Relaxed crystal structures

Na3VO4 (Pmn21), relaxed in r2SCAN+U:
{"group": "Pmn2_1", "cell": {"a": 7.032, "b": 6.078, "c": 5.503}, "sites": [["Na", "4b", 0.2445, 0.3259, 0.985], ["Na", "2a", 0.5, 0.8451, 0.983], ["V", "2a", 0, 0.8237, -0.0034], ["O", "4b", 0.2019, 0.6904, 0.8976], ["O", "2a", 0, 0.0925, 0.8996], ["O", "2a", 0.5, 0.1802, 0.8067]]}

NaV3O6 (Cmcm), relaxed in r2SCAN+U:
{"group": "Cmcm", "cell": {"a": 9.025, "b": 4.942, "c": 11.363}, "sites": [["Na", "4c", 0, 0.6549, 0.25], ["V", "4a", 0, 0, 0], ["V", "8e", 0.3353, 0, 0], ["O", "8f", 0, 0.3424, 0.0889], ["O", "16h", 0.3326, 0.3191, 0.0874]]}

NaV2O5 (Cmcm), relaxed in r2SCAN+U:
{"group": "Cmcm", "cell": {"a": 3.614, "b": 11.014, "c": 11.255}, "sites": [["Na", "4c", 0, 0.9048, 0.25], ["V", "8f", 0, 0.2051, 0.0997], ["O", "4c", 0, 0.2691, 0.25], ["O", "8f", 0, 0.2407, 0.5721], ["O", "8f", 0, 0.0615, 0.117]]}

NaV2O4 (Pmm2), relaxed in r2SCAN+U:
{"group": "Pmm2", "cell": {"a": 3.015, "b": 11.033, "c": 4.989}, "sites": [["Na", "1b", 0, 0.5, 0.667], ["Na", "1c", 0.5, 0, 0.8817], ["V", "2g", 0, 0.2635, 0.03], ["V", "2h", 0.5, 0.2362, 0.5202], ["O", "2g", 0, 0.3407, 0.3473], ["O", "2h", 0.5, 0.3457, 0.8411], ["O", "2g", 0, 0.1552, 0.7085], ["O", "2h", 0.5, 0.1646, 0.1714]]}

Na2V5O10 (P1), relaxed in r2SCAN+U:
{"group": "P1", "cell": {"a": 4.946, "b": 7.895, "c": 5.936, "alpha": 85.54, "beta": 107.25, "gamma": 108.37}, "sites": [["Na", "1a", 0.767, 0.2, 0.5], ["Na", "1a", 0.1757, 0.7529, 0.5141], ["V", "1a", -0.0243, -0.0217, 0.0103], ["V", "1a", 0.3978, 0.7774, 0.0384], ["V", "1a", 0.7648, 0.5755, -0.014], ["V", "1a", 0.1726, 0.3833, 0.0245], ["V", "1a", 0.5434, 0.1708, -0.025], ["O", "1a", 0.3779, -0.0144, 0.1916], ["O", "1a", 0.7672, 0.777, 0.1989], ["O", "1a", 0.1651, 0.5787, 0.1944], ["O", "1a", 0.5509, 0.3713, 0.17], ["O", "1a", 0.9466, 0.1815, 0.1733], ["O", "1a", 0.5648, -0.0334, 0.8266], ["O", "1a", 0.1747, 0.1791, 0.8189], ["O", "1a", 0.7827, 0.367, 0.8202], ["O", "1a", 0.3637, 0.5802, 0.8381], ["O", "1a", -0.0068, 0.7774, 0.8419]]}

NaV2O4 (C2/m), relaxed in r2SCAN+U:
{"group": "C2/m", "cell": {"a": 10.02, "b": 5.927, "c": 5.861, "beta": 107.05}, "sites": [["Na", "4i", 0.3325, 0, 0.5038], ["V", "4g", 0, 0.2578, 0], ["V", "4i", 0.2378, 0, 0.9801], ["O", "8j", 0.2033, 0.2516, 0.1874], ["O", "4i", 0.4412, 0, 0.1819], ["O", "4i", 0.0557, 0, 0.8197]]}
